Relaxed point defects in NaCuZrSe3 (Cmcm)

Each is one defect in a periodic cell, named by the atoms that it adds and removes. Nearby atoms may have rearranged, and its site needn't be the most stable one. Unless it was free, the lattice is the bulk crystal's, which may come from another functional.

Zr in place of one Se atom (Cu10Na10Se29Zr11, charge -3, atomic moments summing to 0.7 μB), relaxed in r2SCAN:
60
Lattice="0 0 10.1641 -9.6059 -6.7839 0 9.6059 -6.7839 0" pbc="T T T"
Zr -1.75 -6.807 0.021
Zr 1.799 -6.8 0.013
Zr -0.09 -13.471 0.082
Zr -5.67 -6.723 0.09
Zr 5.734 -6.702 0.057
Se -3.871 -8.574 0.666
Se 3.896 -8.577 0.662
Se -1.914 -1.769 0.699
Se 1.913 -1.699 0.661
Cu 0.005 -7.707 1.977
Na 2.046 -10.107 2.531
Na 3.754 -3.344 2.463
Se 0.004 -12.406 2.634
Na -2.032 -10.134 2.58
Cu -3.821 -7.193 2.614
Cu 3.815 -7.194 2.607
Cu -7.684 -7.114 2.618
Cu 7.696 -7.124 2.619
Se -1.814 -5.797 2.567
Se 1.8 -5.805 2.56
Se -5.691 -5.659 2.629
Se 5.699 -5.664 2.617
Na -3.763 -3.31 2.555
Na -0.006 -3.269 2.55
Se -0.012 -8.704 4.183
Se -3.832 -8.712 4.482
Se 3.815 -8.676 4.501
Se -1.936 -1.766 4.541
Se 1.955 -1.798 4.515
Zr -1.819 -6.831 5.022
Zr 1.712 -6.831 5.016
Zr -9.538 -6.805 5.115
Zr -5.491 -6.798 5.146
Zr 5.531 -6.795 5.124
Se -2.008 -11.835 5.683
Se 2.025 -11.807 5.7
Se -3.717 -4.975 5.82
Se -0.013 -4.994 5.808
Se 3.704 -5.009 5.796
Na -0.022 -10.128 6.51
Na -3.911 -10.329 7.597
Na 3.901 -10.302 7.684
Se -1.854 -8.105 7.706
Se 1.842 -8.1 7.69
Se -5.778 -7.807 7.708
Se 5.788 -7.809 7.698
Cu -0.003 -6.472 7.701
Cu -3.774 -6.437 7.72
Cu 3.785 -6.445 7.716
Na -1.887 -3.413 7.664
Na 1.896 -3.426 7.701
Se 0.004 -0.978 7.714
Cu -7.712 -6.234 7.754
Cu 7.709 -6.237 7.75
Se -0.002 -4.875 9.513
Se -1.857 -11.506 9.64
Zr 0.017 -9.141 9.577
Se -3.795 -4.949 9.582
Se 3.802 -4.944 9.575
Se 1.86 -11.543 9.675

Zr in place of one Na atom (Cu10Na9Se30Zr11, charge +3), relaxed in r2SCAN:
60
Lattice="0 0 10.1641 -9.6059 -6.7839 0 9.6059 -6.7839 0" pbc="T T T"
Se -3.78 -8.541 0.645
Se -0.002 -8.523 0.625
Se 3.781 -8.547 0.638
Se -1.802 -1.99 0.691
Se 1.809 -1.991 0.686
Se 0.001 -12.494 2.536
Na -1.883 -10.106 2.536
Na 1.882 -10.102 2.534
Cu -7.757 -7.262 2.533
Cu 7.765 -7.265 2.542
Cu -3.835 -7.074 2.54
Cu 0.005 -7.084 2.535
Cu 3.835 -7.076 2.532
Se -5.851 -5.76 2.536
Se 5.853 -5.766 2.537
Se -1.839 -5.476 2.533
Se 1.843 -5.476 2.538
Na -3.987 -3.37 2.529
Na 3.981 -3.36 2.537
Zr -0.005 -3.063 2.535
Se -3.785 -8.546 4.432
Se -0.001 -8.523 4.445
Se 3.778 -8.544 4.427
Se -1.813 -1.992 4.389
Se 1.797 -1.989 4.38
Zr -5.692 -6.784 5.095
Zr 5.698 -6.789 5.097
Zr -1.893 -6.741 5.106
Zr 1.901 -6.735 5.094
Zr 0 -0.004 5.099
Se -1.927 -11.841 5.685
Se 1.92 -11.842 5.685
Se -3.895 -4.968 5.673
Se 3.9 -4.968 5.677
Se -0.004 -4.904 5.679
Na -3.79 -10.253 7.626
Na 3.786 -10.251 7.616
Na -0.002 -10.25 7.618
Se -5.737 -7.945 7.618
Se 5.737 -7.946 7.617
Se -1.908 -7.808 7.62
Se 1.908 -7.808 7.616
Cu -7.685 -6.473 7.621
Cu 7.684 -6.472 7.62
Cu -3.888 -6.371 7.617
Cu 3.889 -6.371 7.619
Cu 0 -6.313 7.617
Na -1.934 -3.479 7.62
Na 1.931 -3.48 7.619
Se -0.001 -1.169 7.616
Se -1.923 -11.842 9.554
Se 1.921 -11.841 9.553
Se -3.901 -4.969 9.559
Se 3.894 -4.971 9.564
Se 0.001 -4.904 9.555
Zr -5.698 -6.788 10.138
Zr 5.694 -6.79 10.141
Zr -1.898 -6.734 10.14
Zr 1.895 -6.742 10.131
Zr 0.001 -0.012 10.114

Zr in place of one Na atom (Cu10Na9Se30Zr11, charge +2, atomic moments summing to 0.7 μB), loosely relaxed in r2SCAN:
60
Lattice="0 0 10.1641 -9.6059 -6.7839 0 9.6059 -6.7839 0" pbc="T T T"
Se -3.785 -8.539 0.641
Se 0 -8.517 0.617
Se 3.788 -8.54 0.639
Se -1.859 -1.962 0.674
Se 1.864 -1.962 0.668
Se -0.001 -12.494 2.535
Na -1.888 -10.086 2.538
Na 1.887 -10.086 2.534
Cu -7.749 -7.244 2.533
Cu 7.75 -7.248 2.54
Cu -3.827 -7.066 2.538
Cu 0.002 -7.09 2.536
Cu 3.825 -7.065 2.535
Se -5.849 -5.744 2.536
Se 5.85 -5.747 2.536
Se -1.852 -5.493 2.535
Se 1.851 -5.49 2.539
Na -3.978 -3.36 2.531
Na 3.978 -3.358 2.533
Zr 0 -3.029 2.545
Se -3.79 -8.541 4.433
Se 3.785 -8.538 4.431
Se -1.869 -1.966 4.406
Se 1.868 -1.961 4.398
Se 0 -8.517 4.456
Zr -5.74 -6.787 5.097
Zr 5.744 -6.791 5.1
Zr -1.91 -6.732 5.093
Zr 1.915 -6.728 5.086
Zr -0.001 -0.083 5.064
Se -1.899 -11.844 5.694
Se 1.895 -11.846 5.695
Se -3.913 -4.971 5.677
Se 3.914 -4.969 5.677
Se -0.003 -4.9 5.672
Na -3.771 -10.266 7.616
Na -0.001 -10.261 7.617
Na 3.767 -10.264 7.612
Se -5.744 -7.955 7.62
Se 5.743 -7.956 7.618
Se -1.911 -7.8 7.62
Se 1.909 -7.799 7.616
Cu -7.691 -6.49 7.621
Cu 7.689 -6.489 7.617
Cu -3.898 -6.374 7.619
Cu 3.899 -6.374 7.617
Cu -0.001 -6.302 7.618
Na -1.943 -3.499 7.617
Na 1.941 -3.497 7.62
Se -0.001 -1.199 7.616
Se -1.9 -11.846 9.542
Se 1.899 -11.844 9.543
Se -3.916 -4.969 9.558
Se 3.911 -4.971 9.559
Se 0.001 -4.901 9.564
Zr -5.741 -6.792 10.138
Zr 5.736 -6.791 10.14
Zr -1.915 -6.728 10.149
Zr 1.907 -6.732 10.141
Zr 0 -0.081 10.152

Zr in place of one Cu atom (Cu9Na10Se30Zr11, charge +3), loosely relaxed in r2SCAN:
60
Lattice="0 0 10.1641 -9.6059 -6.7839 0 9.6059 -6.7839 0" pbc="T T T"
Zr -5.846 -6.836 0.005
Zr 5.847 -6.829 0.012
Se -3.826 -8.605 0.578
Se 3.832 -8.605 0.579
Se 0.004 -8.544 0.626
Se -1.91 -1.847 0.595
Se 1.914 -1.847 0.599
Se 0.001 -12.517 2.538
Na -1.952 -10.246 2.543
Na 1.952 -10.247 2.541
Cu -3.887 -7.251 2.536
Cu -7.669 -7.219 2.54
Cu 3.886 -7.25 2.538
Cu 7.671 -7.22 2.536
Zr -0.001 -6.897 2.536
Se -5.763 -5.73 2.537
Se 5.766 -5.73 2.539
Se -2.102 -5.559 2.537
Se 2.107 -5.556 2.538
Na -3.918 -3.215 2.539
Na 0.001 -3.153 2.542
Na 3.921 -3.212 2.54
Se 0 -8.546 4.45
Se -3.825 -8.604 4.497
Se 3.83 -8.604 4.496
Se -1.911 -1.847 4.479
Se 1.915 -1.845 4.482
Zr 0.003 -13.563 5.089
Zr -5.841 -6.831 5.064
Zr 5.85 -6.833 5.071
Zr -2.093 -6.744 5.257
Zr 2.097 -6.745 5.258
Se -1.919 -11.756 5.679
Se 1.922 -11.758 5.68
Se -3.883 -4.951 5.703
Se 0.001 -5.043 5.65
Se 3.885 -4.948 5.704
Na 0.004 -10.39 7.626
Na -3.841 -10.264 7.623
Na 3.844 -10.265 7.619
Se -5.765 -7.879 7.62
Se -1.942 -7.931 7.618
Se 1.946 -7.93 7.617
Se 5.767 -7.878 7.619
Cu -7.679 -6.384 7.621
Cu -3.835 -6.374 7.619
Cu 0.001 -6.422 7.62
Cu 3.839 -6.372 7.62
Cu 7.682 -6.383 7.619
Na -1.888 -3.394 7.627
Na 1.889 -3.395 7.623
Se 0.001 -1.086 7.62
Se -3.883 -4.952 9.537
Se 3.884 -4.949 9.538
Se -1.919 -11.759 9.56
Se 1.923 -11.759 9.562
Se 0 -5.05 9.594
Zr -2.096 -6.749 9.979
Zr 2.098 -6.75 9.98
Zr 0.002 -13.563 10.151

Zr in place of one Cu atom (Cu9Na10Se30Zr11, charge +2, atomic moments summing to 0.7 μB), loosely relaxed in r2SCAN:
60
Lattice="0 0 10.1641 -9.6059 -6.7839 0 9.6059 -6.7839 0" pbc="T T T"
Zr 5.831 -6.815 0.001
Se -3.842 -8.609 0.584
Se -0.017 -8.584 0.592
Se 3.842 -8.607 0.591
Se -1.913 -1.843 0.597
Se 1.914 -1.844 0.595
Se 0.001 -12.513 2.538
Na 1.95 -10.229 2.537
Cu -7.674 -7.219 2.537
Cu -3.891 -7.24 2.533
Cu 3.893 -7.24 2.542
Cu 7.677 -7.22 2.539
Zr 0.001 -6.919 2.534
Se -5.774 -5.725 2.534
Se 5.777 -5.725 2.542
Se -2.118 -5.541 2.525
Na -3.912 -3.212 2.543
Na 0.003 -3.158 2.54
Na 3.915 -3.211 2.536
Na -1.947 -10.227 2.55
Se 2.122 -5.542 2.553
Se -3.837 -8.605 4.486
Se 0.021 -8.578 4.482
Se 3.846 -8.607 4.493
Se -1.91 -1.844 4.481
Se 1.918 -1.841 4.479
Zr -5.826 -6.815 5.075
Zr 5.837 -6.819 5.078
Zr 0.004 -0.009 5.087
Zr 2.078 -6.753 5.23
Zr -2.056 -6.746 5.187
Se 0.005 -5.029 5.644
Se -1.907 -11.763 5.686
Se 1.913 -11.765 5.684
Se -3.896 -4.951 5.693
Se 3.903 -4.955 5.709
Na 0.003 -10.357 7.622
Na -3.827 -10.262 7.625
Na 3.829 -10.262 7.617
Se -5.767 -7.889 7.618
Se -1.939 -7.908 7.607
Se 1.942 -7.908 7.631
Se 5.769 -7.888 7.621
Cu -7.683 -6.396 7.621
Cu -3.843 -6.373 7.608
Cu 0.001 -6.407 7.621
Cu 3.846 -6.372 7.63
Cu 7.686 -6.396 7.62
Na -1.905 -3.421 7.623
Na 1.905 -3.421 7.623
Se 0.001 -1.105 7.62
Se -3.901 -4.958 9.53
Se 3.897 -4.951 9.548
Se -1.91 -11.765 9.556
Se 1.91 -11.764 9.555
Se -0.004 -5.033 9.601
Zr -2.076 -6.757 10.008
Zr 2.06 -6.75 10.052
Zr -5.833 -6.821 10.161
Zr 0 -0.009 10.153

One interstitial Cu atom (Cu21Na20Se60Zr20, charge +1), relaxed in r2SCAN:
121
Lattice="0 -13.5677 0 -9.6059 -6.7839 10.1641 -9.6059 -6.7839 -10.1641" pbc="T T T"
Se -9.618 -15.391 -9.569
Cu -9.606 -13.945 -7.654
Se -7.685 -12.448 -7.679
Cu -11.535 -20.745 -7.616
Se -9.606 -19.261 -7.623
Na -11.53 -16.893 -7.611
Na -7.683 -16.898 -7.616
Se -11.532 -12.464 -7.634
Cu -7.684 -7.186 -7.574
Na -9.678 -10.073 -7.394
Se -13.45 -15.371 -5.689
Se -9.597 -15.351 -5.712
Se -5.773 -15.35 -5.71
Se -11.542 -8.575 -5.665
Se -7.684 -8.582 -5.639
Zr -13.455 -20.335 -5.089
Zr -9.608 -20.331 -5.069
Zr -11.531 -13.566 -5.089
Zr -7.686 -13.561 -5.053
Zr -5.76 -6.763 -5.069
Se -11.532 -18.522 -4.475
Se -7.685 -18.523 -4.47
Se -13.445 -11.752 -4.48
Se -9.604 -11.752 -4.482
Se -5.769 -11.753 -4.483
Cu -15.402 -19.963 -2.574
Na -13.444 -17.01 -2.578
Se -7.685 -14.659 -2.559
Na -11.528 -10.233 -2.552
Na -15.362 -23.83 -2.547
Se -13.458 -21.429 -2.539
Cu -11.531 -19.943 -2.542
Na -9.609 -17.03 -2.541
Na -5.752 -17.028 -2.543
Se -15.363 -14.653 -2.535
Se -11.52 -14.661 -2.546
Se -3.851 -14.658 -2.546
Cu -13.441 -13.165 -2.545
Cu -9.605 -13.166 -2.547
Cu -5.768 -13.164 -2.546
Na -7.68 -10.235 -2.537
Na -3.853 -10.234 -2.546
Se -9.608 -7.867 -2.532
Se -5.764 -7.865 -2.532
Cu -7.687 -6.375 -2.537
Cu -3.839 -6.374 -2.541
Se -15.339 -18.537 -0.65
Se -17.292 -25.348 -0.588
Se -11.532 -18.536 -0.603
Se -7.685 -18.531 -0.601
Se -13.435 -11.753 -0.608
Se -9.608 -11.76 -0.612
Se -5.764 -11.761 -0.609
Se -1.936 -11.754 -0.609
Se -3.84 -4.967 -0.602
Zr -17.292 -20.458 -0.053
Zr -13.417 -20.364 0.009
Zr -9.601 -20.335 0.001
Zr -11.518 -13.58 0
Zr -7.687 -13.558 -0.005
Zr -3.852 -13.58 0.001
Zr -15.323 -13.547 -0.009
Zr -0.047 -13.548 -0.009
Zr -5.77 -6.767 0.001
Zr -1.954 -6.797 0.009
Cu -17.293 -17.702 0.493
Se -15.357 -22.177 0.596
Se -17.291 -15.357 0.633
Se -13.445 -15.381 0.615
Se -9.601 -15.374 0.599
Se -5.769 -15.374 0.598
Se -11.523 -8.59 0.609
Se -7.686 -8.581 0.604
Se -3.85 -8.591 0.608
Se -1.924 -1.813 0.616
Cu -15.37 -20.73 2.51
Cu -11.527 -20.742 2.541
Se -13.445 -19.249 2.53
Se -9.606 -19.248 2.543
Na -11.526 -16.886 2.544
Na -7.681 -16.887 2.54
Cu -13.441 -13.962 2.547
Cu -9.604 -13.961 2.533
Cu -5.767 -13.962 2.533
Se -15.368 -12.476 2.541
Se -11.522 -12.466 2.529
Se -7.685 -12.463 2.524
Se -3.85 -12.465 2.529
Na -9.605 -10.098 2.543
Na -5.77 -10.093 2.541
Cu -7.686 -7.168 2.537
Cu -3.842 -7.174 2.541
Se -5.764 -5.681 2.542
Na -3.849 -3.31 2.544
Na -13.446 -10.101 2.566
Na -15.292 -16.856 2.761
Se -13.434 -15.36 4.499
Se -9.605 -15.377 4.464
Se -5.766 -15.377 4.465
Se -11.525 -8.585 4.477
Se -7.686 -8.58 4.474
Zr -7.686 -13.569 5.038
Zr -13.445 -20.348 5.075
Zr -9.608 -20.339 5.084
Zr -11.52 -13.551 5.075
Zr -5.763 -6.772 5.084
Se -11.533 -18.535 5.686
Se -7.686 -18.535 5.691
Se -9.597 -11.752 5.666
Se -5.773 -11.753 5.665
Se -13.443 -11.739 5.69
Na -7.679 -10.186 7.397
Cu -11.535 -19.95 7.619
Na -9.61 -17.04 7.617
Se -7.685 -14.698 7.59
Se -11.52 -14.646 7.625
Cu -9.575 -13.18 7.59
Na -11.535 -10.217 7.592
Se -9.612 -7.87 7.629
Cu -7.686 -6.385 7.625
Se -9.639 -11.753 9.513

One Na vacancy (Cu20Na19Se60Zr20, charge -1), relaxed in r2SCAN:
119
Lattice="0 -13.5677 0 -9.6059 -6.7839 10.1641 -9.6059 -6.7839 -10.1641" pbc="T T T"
Zr -9.606 -6.798 -10.145
Se -9.606 -15.389 -9.557
Cu -11.521 -20.742 -7.621
Se -9.605 -19.242 -7.623
Na -11.538 -16.889 -7.622
Na -7.675 -16.882 -7.622
Cu -9.607 -13.98 -7.621
Se -11.513 -12.481 -7.623
Se -7.699 -12.483 -7.623
Cu -7.688 -7.174 -7.621
Se -13.452 -15.379 -5.681
Se -9.607 -15.388 -5.684
Se -5.76 -15.379 -5.68
Se -11.532 -8.563 -5.678
Se -7.681 -8.563 -5.679
Zr -13.433 -20.343 -5.081
Zr -11.52 -13.56 -5.105
Zr -7.694 -13.562 -5.105
Zr -9.607 -6.797 -5.098
Zr -5.78 -6.776 -5.082
Se -11.522 -18.534 -4.469
Se -7.692 -18.536 -4.469
Se -13.446 -11.762 -4.482
Se -9.606 -11.769 -4.474
Se -5.766 -11.763 -4.482
Na -15.361 -23.817 -2.539
Se -13.445 -21.445 -2.535
Cu -15.372 -19.958 -2.537
Cu -11.527 -19.949 -2.535
Na -13.458 -17.032 -2.541
Na -9.607 -17.029 -2.541
Na -5.755 -17.033 -2.543
Se -15.372 -14.661 -2.544
Se -11.532 -14.671 -2.543
Se -7.681 -14.672 -2.542
Se -3.84 -14.662 -2.544
Cu -13.447 -13.174 -2.544
Cu -9.606 -13.182 -2.544
Cu -5.766 -13.175 -2.544
Na -11.523 -10.252 -2.548
Na -7.679 -10.248 -2.548
Na -3.852 -10.249 -2.539
Se -9.607 -7.878 -2.536
Se -5.767 -7.877 -2.536
Cu -7.687 -6.382 -2.535
Cu -3.841 -6.39 -2.537
Se -17.298 -25.319 -0.613
Se -15.371 -18.546 -0.6
Se -11.531 -18.539 -0.599
Se -7.682 -18.539 -0.6
Se -13.442 -11.758 -0.612
Se -9.606 -11.762 -0.61
Se -5.77 -11.759 -0.611
Se -1.914 -11.751 -0.613
Se -3.841 -4.977 -0.6
Zr -13.452 -20.354 0.004
Zr -17.3 -20.345 0.024
Zr -9.606 -20.344 -0.002
Zr -15.385 -13.558 0.003
Zr -11.53 -13.571 -0.01
Zr -7.683 -13.571 -0.01
Zr -3.826 -13.559 0.003
Zr -5.76 -6.785 0.004
Zr -1.913 -6.777 0.024
Se -15.366 -22.164 0.601
Se -13.459 -15.368 0.609
Se -9.607 -15.376 0.607
Se -5.753 -15.368 0.609
Se -17.286 -15.348 0.601
Se -11.525 -8.585 0.613
Se -7.687 -8.584 0.613
Se -3.846 -8.595 0.603
Se -1.924 -1.78 0.601
Cu -15.397 -20.756 2.543
Cu -11.535 -20.73 2.543
Se -13.47 -19.251 2.542
Se -9.606 -19.243 2.542
Na -15.483 -16.88 2.545
Na -11.542 -16.884 2.542
Na -7.67 -16.878 2.542
Cu -13.455 -13.956 2.543
Cu -9.606 -13.963 2.543
Cu -5.758 -13.957 2.543
Se -15.371 -12.457 2.542
Se -11.529 -12.471 2.541
Se -7.684 -12.472 2.541
Se -3.842 -12.458 2.542
Na -13.446 -10.092 2.543
Na -9.605 -10.106 2.542
Na -5.77 -10.098 2.543
Cu -7.677 -7.161 2.543
Cu -3.816 -7.186 2.542
Se -5.743 -5.681 2.542
Na -3.73 -3.306 2.543
Se -13.459 -15.368 4.477
Se -9.606 -15.376 4.479
Se -5.754 -15.368 4.478
Se -11.524 -8.585 4.473
Se -7.688 -8.584 4.473
Zr -13.452 -20.354 5.082
Zr -9.606 -20.344 5.087
Zr -11.531 -13.57 5.093
Zr -7.683 -13.571 5.093
Zr -5.76 -6.785 5.081
Se -11.531 -18.54 5.682
Se -7.682 -18.54 5.682
Se -13.444 -11.758 5.694
Se -9.606 -11.762 5.693
Se -5.77 -11.758 5.694
Cu -11.526 -19.95 7.618
Na -9.607 -17.029 7.622
Se -11.533 -14.671 7.626
Se -7.681 -14.672 7.626
Cu -9.606 -13.182 7.626
Na -11.523 -10.252 7.631
Na -7.679 -10.248 7.632
Se -9.606 -7.879 7.621
Cu -7.687 -6.383 7.618
Se -9.606 -11.768 9.556
